Relaxed structures from a DFT study of As on Ge's site at the extrinsic stacking fault on (111) in Ge (Fd-3m)

They can include metastable forms, forms that only their symmetry keeps from distorting, and reference structures, such as a clean host or a free molecule. Many lattices were held, and may come from another functional. Learned potentials proposed many of the starting structures, and made any amorphous part.

A periodic cell with the fault and a point defect at one site (1 As and 167 Ge atoms), relaxed in r2SCAN:
168
Lattice="12.0491 -6.9566 0 0 13.9131 0 0 0 22.9983" pbc="T T T"
Ge 6.024 -3.478 2.442
Ge 10.033 -3.472 2.447
Ge 4.027 0.004 2.447
Ge 8.033 0 2.44
Ge 2.018 3.485 2.447
Ge 6.027 3.479 2.442
Ge 10.04 3.467 2.447
Ge 0.001 6.955 2.442
Ge 4.017 6.956 2.44
Ge 8.024 6.96 2.447
Ge 2.01 10.424 2.447
Ge 0.001 0 2.486
Ge 8.029 -4.636 3.266
Ge 2.028 -1.171 3.256
Ge 6.031 -1.162 3.264
Ge 10.041 -1.154 3.264
Ge 0.001 2.341 3.255
Ge 4.021 2.321 3.266
Ge 8.029 2.315 3.264
Ge 2.01 5.803 3.264
Ge 6.02 5.795 3.264
Ge 10.023 5.786 3.255
Ge 0.001 9.27 3.266
Ge 4.022 9.272 3.265
Ge 8.032 -4.637 5.724
Ge 2.005 -1.157 5.72
Ge 6.026 -1.159 5.722
Ge 10.041 -1.16 5.722
Ge 0.001 2.313 5.72
Ge 4.019 2.319 5.724
Ge 8.034 2.318 5.722
Ge 2.01 5.797 5.722
Ge 6.025 5.798 5.722
Ge 10.046 5.8 5.72
Ge 0.001 9.273 5.724
Ge 4.017 9.274 5.722
Ge 10.04 -5.796 6.541
Ge 4.017 -2.319 6.537
Ge 8.033 -2.319 6.543
Ge 2.011 1.16 6.542
Ge 6.026 1.159 6.543
Ge 10.042 1.159 6.543
Ge 0.001 4.637 6.537
Ge 4.018 4.638 6.543
Ge 8.034 4.638 6.537
Ge 2.009 8.115 6.543
Ge 6.025 8.116 6.543
Ge 0.001 11.592 6.541
Ge 10.042 -5.798 9.023
Ge 4.016 -2.318 9.02
Ge 8.033 -2.319 9.024
Ge 2.008 1.159 9.023
Ge 6.026 1.159 9.024
Ge 10.042 1.159 9.024
Ge 0.001 4.636 9.02
Ge 4.017 4.637 9.024
Ge 8.035 4.638 9.02
Ge 2.009 8.115 9.024
Ge 6.025 8.116 9.024
Ge 0.001 11.595 9.023
Ge 8.033 -4.638 9.841
Ge 2.009 -1.16 9.841
Ge 6.025 -1.16 9.841
Ge 10.042 -1.16 9.841
Ge 0.001 2.319 9.841
Ge 4.017 2.318 9.841
Ge 8.034 2.319 9.841
Ge 2.008 5.796 9.841
Ge 6.026 5.796 9.841
Ge 10.042 5.797 9.841
Ge 0.001 9.275 9.841
Ge 4.017 9.276 9.841
Ge 8.034 -4.638 12.294
Ge 2.009 -1.16 12.294
Ge 6.025 -1.16 12.294
Ge 10.043 -1.159 12.294
Ge 0.001 2.319 12.294
Ge 4.017 2.318 12.294
Ge 8.033 2.319 12.294
Ge 2.008 5.797 12.294
Ge 6.025 5.796 12.294
Ge 10.042 5.797 12.294
Ge 0.001 9.276 12.294
Ge 4.018 9.276 12.294
Ge 6.027 -3.479 13.113
Ge 10.041 -3.478 13.112
Ge 0.001 0 13.111
Ge 4.018 0 13.112
Ge 8.034 0 13.11
Ge 2.009 3.478 13.112
Ge 6.024 3.477 13.113
Ge 10.042 3.478 13.112
Ge 0.001 6.958 13.113
Ge 4.017 6.956 13.11
Ge 8.033 6.956 13.112
Ge 2.009 10.434 13.112
Ge 6.027 -3.48 15.595
Ge 10.041 -3.477 15.593
Ge 0.001 0 15.592
Ge 4.019 0 15.593
Ge 8.033 0 15.591
Ge 2.009 3.48 15.593
Ge 6.023 3.477 15.596
Ge 10.04 3.477 15.593
Ge 0.001 6.959 15.595
Ge 4.017 6.956 15.591
Ge 8.032 6.956 15.593
Ge 2.01 10.433 15.593
Ge 8.037 -4.64 16.416
Ge 2.01 -1.16 16.407
Ge 6.027 -1.16 16.413
Ge 10.042 -1.158 16.413
Ge 0.001 2.32 16.407
Ge 4.013 2.317 16.416
Ge 8.032 2.318 16.413
Ge 2.009 5.799 16.413
Ge 6.024 5.796 16.412
Ge 10.041 5.797 16.407
Ge 0.001 9.279 16.416
Ge 4.018 9.274 16.413
Ge 8.031 -4.637 18.878
Ge 2.017 -1.164 18.866
Ge 6.027 -1.16 18.871
Ge 10.04 -1.157 18.871
Ge 0 2.328 18.866
Ge 4.019 2.32 18.879
Ge 8.031 2.317 18.871
Ge 2.009 5.8 18.871
Ge 6.022 5.797 18.871
Ge 10.033 5.792 18.866
Ge 0 9.273 18.878
Ge 4.018 9.273 18.871
Ge 10.051 -5.802 19.676
Ge 4.022 -2.322 19.689
Ge 8.035 -2.318 19.693
Ge 1.999 1.154 19.676
Ge 6.025 1.157 19.694
Ge 10.039 1.161 19.693
Ge 0 4.644 19.689
Ge 4.014 4.639 19.693
Ge 8.028 4.635 19.689
Ge 2.011 8.118 19.694
Ge 6.025 8.114 19.693
Ge 0 11.605 19.676
Ge 10.002 -5.775 22.141
Ge 4.026 -2.324 22.148
Ge 2.047 1.182 22.141
Ge 0 4.648 22.147
Ge 8.024 4.632 22.147
Ge 0.001 11.55 22.141
Ge 8.033 -2.321 22.152
Ge 6.023 1.161 22.152
Ge 10.043 1.161 22.152
Ge 4.017 4.635 22.152
Ge 2.006 8.117 22.152
Ge 6.027 8.117 22.152
Ge 6.03 -3.481 22.982
Ge 10.051 -3.461 22.989
As 0 0 22.976
Ge 4.027 -0.017 22.989
Ge 8.033 0 22.979
Ge 1.999 3.495 22.989
Ge 6.02 3.475 22.981
Ge 10.022 3.479 22.989
Ge 8.023 6.939 22.989
Ge 0 6.963 22.981
Ge 4.017 6.957 22.979
Ge 2.028 10.435 22.989
